Relaxed structures from a DFT study of B on Si's site next to B on Si's site in SiC (P63mc); 4H polytype, on the hexagonal site of Si and the hexagonal site of Si

They can include metastable forms, forms that only their symmetry keeps from distorting, and reference structures, such as a clean host or a free molecule. Many lattices were held, and may come from another functional. Learned potentials proposed many of the starting structures, and made any amorphous part.

A supercell with the defect (2 B, 80 C and 78 Si atoms, charge -1, net moment 1 μB), relaxed in HSE06:
160
Lattice="-6.1558 10.6622 0 7.6948 -2.6655 -10.0772 -12.3116 -5.3311 0" pbc="T T T"
Si -3.066 -5.336 -10.072
Si -1.535 -2.667 -10.072
Si -7.68 2.663 -10.069
Si -0.02 5.321 -10.071
Si 0.037 -5.341 -10.036
Si -3.075 0.014 -10.041
Si -4.583 2.646 -10.042
Si -1.562 2.652 -10.033
Si -3.112 5.321 -10.041
C -6.147 -5.332 -8.191
C -3.045 -5.337 -8.181
C -7.702 -2.671 -8.191
C -4.609 -2.657 -8.187
C -1.535 -2.662 -8.184
C 4.609 -2.673 -8.192
C 1.541 -2.65 -8.191
C -9.247 -0.003 -8.186
C -6.165 -0.016 -8.191
C 0.001 0.005 -8.192
C 3.08 0.003 -8.193
C -3.074 0.085 -8.155
C -4.476 2.411 -8.189
C -10.771 2.658 -8.186
C -7.664 2.664 -8.183
C 1.516 2.662 -8.188
C -0.052 5.31 -8.182
C -1.645 2.605 -8.146
C -6.034 5.294 -8.128
C -3.208 5.29 -8.132
Si -4.602 -6.224 -7.559
Si -3.072 -3.553 -7.558
Si -6.153 -3.548 -7.561
Si 0.014 -3.547 -7.55
Si -7.703 -0.894 -7.559
Si -4.595 -0.856 -7.562
Si -1.554 -0.854 -7.559
Si 1.535 -0.877 -7.56
Si 4.617 -0.889 -7.56
Si -9.221 1.776 -7.558
Si -6.113 1.766 -7.554
B -3.063 1.773 -7.558
Si -0.055 1.783 -7.561
Si 3.064 1.779 -7.56
Si 1.51 4.438 -7.56
Si -3.095 7.103 -7.555
Si -0.012 7.092 -7.56
Si -7.636 4.439 -7.544
Si -1.629 4.393 -7.546
B -4.615 4.788 -7.44
C -3.074 1.781 -5.792
C -4.62 4.496 -5.807
C -7.693 -6.215 -5.663
C -9.236 -3.551 -5.662
C -6.156 -3.552 -5.663
C -3.079 -3.551 -5.662
C -10.779 -0.889 -5.662
C -7.698 -0.888 -5.661
C -4.62 -0.885 -5.666
C -1.54 -0.881 -5.663
C 1.54 -0.882 -5.661
C -12.315 1.776 -5.664
C -9.233 1.776 -5.662
C -6.159 1.781 -5.669
C -0.002 1.778 -5.662
C -10.772 4.443 -5.663
C -7.695 4.443 -5.655
C -1.548 4.443 -5.657
C -6.161 7.125 -5.658
C -3.079 7.122 -5.662
Si -4.588 2.69 -5.154
Si -3.081 0.039 -5.083
Si -1.567 2.652 -5.079
Si -6.147 5.336 -5.064
Si -3.088 5.333 -5.068
Si -9.232 -5.326 -5.036
Si -6.153 -5.327 -5.039
Si -7.695 -2.664 -5.037
Si -4.616 -2.656 -5.043
Si -1.543 -2.652 -5.038
Si -9.237 -0.002 -5.038
Si -6.152 0.007 -5.046
Si -0.004 0.007 -5.041
Si -10.772 2.664 -5.042
Si -7.689 2.666 -5.041
Si 1.532 2.665 -5.04
Si -9.231 5.334 -5.039
Si -0.01 5.327 -5.043
Si -4.618 8.005 -5.036
Si -1.54 8.001 -5.041
C -4.62 -2.665 -3.151
C -6.157 0.003 -3.154
C -3.079 0.007 -3.168
C -13.852 2.666 -3.152
C -10.771 2.663 -3.153
C -7.695 2.666 -3.152
C -4.611 2.684 -3.213
C -1.544 2.661 -3.168
C -6.154 5.334 -3.164
C -3.087 5.333 -3.167
C -9.227 -5.329 -3.142
C -10.769 -2.667 -3.144
C -7.692 -2.669 -3.144
C -12.312 -0.001 -3.15
C -9.235 -0.005 -3.143
C 0.001 0 -3.147
C -12.308 5.329 -3.147
C -9.236 5.331 -3.15
C -7.702 7.999 -3.143
C -4.619 8 -3.146
Si -4.613 0.907 -2.551
Si -10.77 -4.444 -2.515
Si -7.683 -4.444 -2.501
Si -12.315 -1.782 -2.527
Si -9.226 -1.782 -2.505
Si -6.153 -1.773 -2.518
Si -3.088 -1.77 -2.518
Si -13.855 0.886 -2.528
Si -10.773 0.89 -2.511
Si -7.694 0.891 -2.521
Si -1.543 0.891 -2.529
Si -15.388 3.555 -2.516
Si -12.308 3.55 -2.519
Si -9.234 3.555 -2.515
Si -6.147 3.555 -2.544
Si -3.08 3.554 -2.544
Si -10.77 6.222 -2.511
Si -7.699 6.217 -2.516
Si -4.619 6.22 -2.526
Si -6.161 8.886 -2.515
C -10.764 -4.448 -0.617
C -12.304 -1.781 -0.624
C -9.212 -1.788 -0.599
C -6.155 -1.769 -0.625
C -13.852 0.883 -0.629
C -10.768 0.892 -0.612
C -7.694 0.891 -0.625
C -4.615 0.898 -0.642
C -1.538 0.885 -0.627
C -12.308 3.541 -0.632
C -15.389 3.552 -0.62
C -9.235 3.554 -0.624
C -6.152 3.554 -0.638
C -3.076 3.553 -0.637
C -13.826 6.212 -0.595
C -10.771 6.222 -0.619
C -7.708 6.21 -0.614
C -4.621 6.218 -0.626
C -9.254 8.88 -0.609
C -6.165 8.88 -0.617
Si -12.308 0 -0.001
Si -6.154 0.007 -0.008
Si -3.084 -0.002 -0.008
Si -13.848 2.661 -0.001
Si -7.697 2.669 -0.005
Si -4.617 2.668 -0.011
Si -1.537 2.663 -0.008
Si -6.166 5.329 -0.003
Si -3.081 5.328 -0.007
Si -4.622 7.994 0
Si -6.156 10.657 -0.001
